Relaxed surfaces of GeO2 (I-42d)

Miller indices refer to the conventional cell with roughly a = 5.0 Å, c = 7.6 Å. A slab's termination, or an adsorbate's site, needn't be the most stable one. Unless it was free, the lattice is the bulk crystal's, which may come from another functional.

A (101) slab (16 Ge and 32 O atoms), relaxed in r2SCAN with the first 22 atoms held:
48
Lattice="5.1881 0 0 -0.2649 8.8278 0 0 0 30.6799" pbc="T T F"
O 1.927 3.265 12.62
O 4.389 7.679 12.62
Ge 0.265 2.746 12.718
Ge 2.726 7.16 12.718
O 4.521 4.124 13.242
O 1.795 8.538 13.242
Ge 2.859 4.192 13.767
Ge 0.132 8.606 13.767
O -0.034 1.466 13.865
O 2.427 5.88 13.865
O 2.56 3.5 15.34
O -0.167 7.914 15.34
O 2.192 0.224 16.815
O 4.654 4.638 16.815
Ge 2.991 4.118 16.913
Ge 0.265 8.532 16.913
O 4.786 1.083 17.437
O 2.06 5.497 17.437
Ge 3.124 1.151 17.962
Ge 0.397 5.565 17.962
O 2.692 2.839 18.06
O -0.034 7.253 18.06
O 3.793 0.11 7.551
O 1.502 1.8 8.692
O 4.082 2.775 8.686
O 2.971 6.28 8.665
Ge 3.164 1.289 8.75
Ge 3.913 7.746 8.831
O 0.399 7.349 9.093
Ge 0.421 2.892 9.528
O 0.874 4.557 9.551
Ge 1.538 6.147 9.665
O 3.501 0.074 10.036
O -0.012 2.228 11.088
O 2.116 6.397 11.278
O 2.772 0.427 19.506
O 0.092 5.115 19.617
Ge 0.29 6.269 20.939
O 1.969 6.762 20.898
Ge 2.885 8.238 20.868
O 4.248 2.682 21.007
O 4.559 7.752 20.952
O 2.763 0.414 22.258
Ge 3.11 2.121 22.272
O 1.715 3.135 22.278
Ge 0.039 3.507 22.264
O -0.064 5.259 22.315
O 4.223 2.743 23.527

A (211) slab (20 Ge and 40 O atoms), relaxed in r2SCAN with the first 22 atoms held:
60
Lattice="8.8317 0 0 2.5808 10.0501 0 0 0 24.7228" pbc="T T F"
O 5.099 0.134 10.636
O 6.389 5.159 10.636
O 8.872 2.222 11.279
O 10.162 7.247 11.279
O 2.716 1.398 11.397
O 4.007 6.423 11.397
O 5.315 2.756 11.601
O 6.605 7.781 11.601
Ge 4.416 1.271 11.769
Ge 5.706 6.296 11.769
Ge 1.446 2.17 12.311
Ge 2.736 7.195 12.311
O 2.051 3.731 12.801
O 3.342 8.756 12.801
O 4.534 0.795 13.444
O 5.824 5.82 13.444
O 8.5 4.996 13.562
O 9.791 10.021 13.562
O 0.977 1.329 13.765
O 2.267 6.354 13.765
Ge 1.368 4.868 13.934
Ge 2.659 9.893 13.934
O 6.827 8.15 6.479
O 8.419 5.244 6.812
O 2.593 4.474 7.084
O 3.922 8.882 7.147
Ge 5.43 7.906 7.264
Ge 9.758 4.875 7.656
O 4.89 6.342 7.942
Ge 3.621 5.238 8.248
O 0.86 1.279 8.699
O 1.982 6.283 8.668
Ge 3.748 9.628 8.696
O 5.504 8.865 9.14
O 4.292 3.935 9.224
O 9.645 3.96 9.199
O 8.4 7.918 9.246
O 7.017 2.7 9.261
Ge 8.754 2.532 9.562
Ge 10.102 7.634 9.595
O 2.388 8.987 9.576
Ge 5.777 3.609 10.122
Ge 7.043 8.649 10.126
Ge 5.953 0.823 14.475
Ge 7.217 5.729 14.524
O 5.435 8.444 14.519
O 6.478 2.404 14.903
O 7.866 7.258 15.107
O 1.807 4.544 15.614
Ge 6.852 8.589 15.628
O 2.925 9.262 15.576
O 7.924 9.934 15.826
Ge 4.318 8.257 15.892
O 6.778 4.921 15.971
Ge 3.428 5.023 16.013
O 4.377 3.677 16.268
O 3.705 6.653 16.389
Ge 6.218 3.297 16.455
O 5.682 8.527 17.003
O 6.604 2.62 17.889
